Relaxed point defects in BiSbSe3 (Pnma)

Each is one defect in a periodic cell, named by the atoms that it adds and removes. Nearby atoms may have rearranged, and its site needn't be the most stable one. Unless it was free, the lattice is the bulk crystal's, which may come from another functional.

La in place of one Sb atom (Bi12LaSb11Se36), relaxed in r2SCAN+rVV10:
60
Lattice="0 0 11.5781 11.9024 0 0 0 12.1959 0" pbc="T T T"
Sb 7.674 2.995 0.399
Sb 7.667 11.25 0.412
Se 1.493 2.974 0.62
Sb 7.756 7.128 0.565
Se 1.49 11.177 0.614
Se 1.509 7.081 0.67
Se 5.325 3.098 1.559
Se 5.354 7.115 1.56
Se 5.328 11.137 1.578
Bi 0.018 0.989 1.941
Bi 0.075 5.09 1.987
Bi 0.07 9.095 1.992
Se 8.467 1.022 2.196
Se 8.533 5.056 2.213
Se 8.527 9.162 2.233
Se 2.476 1.004 3.462
Se 2.507 5.056 3.489
Se 2.501 9.144 3.494
Bi 6.182 5.096 3.849
Bi 6.135 1.036 3.926
Bi 6.16 9.152 3.865
Se 11.286 7.099 4.196
Se 11.259 3.034 4.273
Se 11.257 11.179 4.272
Sb 1.787 3.048 5.236
Se 7.492 3.059 5.225
Sb 1.804 7.093 5.226
Se 7.544 7.138 5.18
Sb 1.785 11.144 5.241
Se 7.493 11.219 5.211
Sb 10.149 1.036 6.286
Sb 10.142 5.087 6.331
Sb 10.137 9.169 6.325
Se 4.376 0.985 6.424
Se 4.447 5.069 6.381
Se 4.451 9.119 6.39
Se 0.673 1.016 7.248
Se 0.684 5.08 7.225
Se 0.682 9.136 7.213
Bi 5.838 7.091 7.67
Bi 5.708 3.013 7.82
Bi 5.728 11.183 7.812
Se 9.439 3.069 8.037
Se 9.436 11.17 8.029
Se 9.467 7.12 8.053
Se 3.332 3.126 9.344
Se 3.412 7.112 9.28
Se 3.339 11.096 9.33
Bi 11.841 3.082 9.578
Bi 11.833 11.193 9.582
Bi 11.855 7.141 9.673
Se 6.571 5.076 10.048
Se 6.572 9.145 10.051
Se 6.505 1.007 10.155
Se 10.417 1.048 10.875
Se 10.432 5.113 10.914
Se 10.428 9.183 10.917
Sb 4.151 5.106 11.021
Sb 4.144 9.11 11.002
La 3.799 1.001 11.547

La in place of one Sb atom (Bi12LaSb11Se36, charge +2), relaxed in r2SCAN+rVV10:
60
Lattice="0 0 11.5781 11.9024 0 0 0 12.1959 0" pbc="T T T"
La 3.614 1.146 0.345
Sb 7.759 7.108 0.422
Se 1.469 11.198 0.511
Sb 7.731 11.153 0.532
Se 1.351 3.053 0.605
Se 1.526 7.085 0.63
Sb 7.745 3.079 0.656
Se 5.357 7.098 1.495
Se 5.344 11.109 1.632
Se 5.341 3.159 1.67
Bi 11.872 0.993 1.939
Bi 0.016 5.153 1.946
Bi 0.133 9.121 1.965
Se 8.509 9.12 2.219
Se 8.486 1.034 2.309
Se 8.526 5.02 2.269
Se 2.458 1.021 3.422
Se 2.476 5.086 3.477
Se 2.532 9.157 3.471
Bi 6.102 9.043 3.793
Bi 6.083 1.075 3.908
Bi 6.102 5.079 4.014
Se 11.249 3.047 4.231
Se 11.281 7.157 4.194
Se 11.264 11.184 4.22
Se 7.566 11.162 4.99
Sb 1.76 3.112 5.216
Sb 1.797 7.111 5.216
Se 7.554 7.113 5.174
Sb 1.775 11.14 5.22
Se 7.434 3.055 5.285
Sb 10.171 1.081 6.233
Sb 10.125 5.122 6.294
Sb 10.169 9.155 6.278
Se 4.418 0.847 6.411
Se 4.448 9.075 6.398
Se 4.416 5.042 6.467
Se 0.662 1.02 7.243
Se 0.68 5.086 7.176
Se 0.706 9.177 7.206
Bi 6.074 11.053 7.361
Bi 5.853 7.054 7.75
Bi 5.622 2.935 7.879
Se 9.407 3.088 7.988
Se 9.478 7.138 8.023
Se 9.376 11.187 7.952
Se 3.468 7.194 9.327
Se 3.275 3.104 9.416
Bi 11.776 3.085 9.525
Bi 11.674 11.249 9.57
Se 4.056 11.528 9.631
Bi 11.857 7.168 9.661
Se 6.038 0.618 10.05
Se 6.557 5.04 10.053
Se 6.721 9.085 10.161
Se 10.301 1.094 10.858
Se 10.406 5.153 10.876
Se 10.394 9.175 10.913
Sb 4.108 5.128 10.983
Sb 4.342 9.085 11.227
